Relaxed structures: Zn0.75Cd0.25S0.5Te0.5/Hg0.5Zn0.5S0.3125Se0.6875 on InP(110)

Each layer is strained to the substrate's lattice, and an alloy is one quasirandom cell.

A superlattice of the two layers (Cd8Hg16S26Se22Te16Zn40), relaxed in r2SCAN:
128
Lattice="8.3226 0 0 0 11.77 0 0 0 32.6594" pbc="T T T"
Zn 4.189 5.937 0.887
Zn 8.135 0.167 1.078
Te 6.272 4.383 1.086
Te 2.052 4.468 1.116
Zn 4.36 0.107 1.161
Zn 8.292 6.1 1.225
S 6.275 10.511 1.204
Te 2.062 10.563 1.212
Te 4.21 7.571 2.925
S 8.275 1.51 3.008
Zn 2.107 2.605 2.995
S 8.269 7.647 3.02
S 4.218 1.415 3.118
Zn 6.371 9.08 3.092
Zn 6.226 2.773 3.192
Zn 1.944 8.912 3.244
Cd 8.144 5.955 4.942
Zn 4.188 11.64 4.943
Te 2.032 4.272 4.987
Cd 4.372 5.753 5.03
Cd 8.31 0.014 5.093
S 6.331 4.142 5.097
S 6.175 10.341 5.091
S 2.155 10.364 5.093
Te 4.289 1.337 7.143
Zn 6.382 2.924 7.092
Zn 2.111 9.083 7.053
Te 4.213 7.547 7.171
Te 8.278 7.607 7.193
Zn 6.217 9.237 7.222
S 8.133 1.381 7.262
Cd 1.914 2.769 7.293
Zn 4.192 5.953 9.227
Zn 8.127 0.158 9.265
Te 6.293 4.412 9.297
Te 2.039 10.492 9.274
S 6.282 10.454 9.291
Zn 4.347 0.017 9.407
Te 2.036 4.515 9.424
Zn 8.291 6.159 9.387
S 8.271 1.491 11.191
S 8.262 7.651 11.204
Zn 6.369 9.071 11.223
S 4.216 1.401 11.303
Zn 2.098 2.602 11.27
Te 4.208 7.565 11.262
Zn 6.235 2.761 11.409
Zn 1.934 8.917 11.376
Cd 8.142 5.895 13.056
Zn 4.177 11.647 13.128
S 2.148 10.363 13.245
S 6.176 10.351 13.22
Cd 8.315 0.045 13.315
S 6.321 4.104 13.345
Te 2.003 4.203 13.314
Cd 4.337 5.666 13.289
Zn 2.117 9.093 15.212
Zn 6.179 9.118 15.244
Te 4.274 1.317 15.334
Te 8.294 7.586 15.275
S 8.172 1.45 15.43
Zn 6.359 2.907 15.397
Te 4.164 7.466 15.419
Cd 1.962 2.806 15.71
Se 2.16 10.369 17.304
S 6.276 4.12 17.423
Hg 8.251 5.792 17.411
Se 6.11 10.206 17.478
Hg 8.241 0.008 17.607
Hg 4.226 5.716 17.58
Zn 4.191 11.718 17.551
S 2.049 4.312 17.713
Zn 6.278 2.841 19.414
Hg 2.189 8.716 19.404
Se 4.151 1.503 19.451
Se 8.201 7.412 19.517
Zn 6.15 8.744 19.482
S 0.012 1.645 19.591
Zn 2.052 2.915 19.57
S 4.306 7.284 19.66
Se 6.244 10.435 21.294
Zn 4.196 0.057 21.444
Zn 8.285 0.114 21.377
S 2.235 4.356 21.401
Zn 4.14 5.748 21.43
Se 2.073 10.57 21.373
Se 6.092 4.218 21.468
Hg 0.008 5.636 21.512
Se 8.209 1.461 23.426
Se 4.162 7.147 23.432
Hg 2.127 8.87 23.399
Hg 6.222 8.869 23.437
Se 4.311 1.325 23.55
Hg 2.149 2.86 23.515
Zn 6.214 2.872 23.548
Se 0.017 7.279 23.582
Zn 4.19 0.033 25.643
S 6.241 4.081 25.558
Se 2.205 10.403 25.566
Hg 8.274 0.018 25.691
S 2.078 4.225 25.695
Hg 4.199 5.692 25.65
Hg 8.27 5.658 25.687
Se 6.095 10.256 25.718
Zn 6.279 2.81 27.532
Se 4.15 1.51 27.598
Zn 2.051 2.904 27.603
Hg 2.201 8.725 27.632
S 0.014 1.635 27.73
S 4.312 7.266 27.701
Se 8.206 7.418 27.667
Zn 6.145 8.753 27.671
S 2.22 4.393 29.41
Zn 8.287 0.101 29.514
Se 6.1 4.248 29.54
Zn 4.138 5.772 29.505
Se 6.239 10.428 29.49
Zn 4.191 0.05 29.584
Se 2.072 10.563 29.579
Hg 0.005 5.678 29.709
Hg 2.094 2.881 31.511
Se 4.192 7.224 31.491
Se 8.179 1.401 31.599
Zn 6.221 2.868 31.559
Se 4.298 1.355 31.682
Hg 2.131 8.905 31.673
Hg 6.241 8.986 31.726
Se 8.314 7.322 31.796
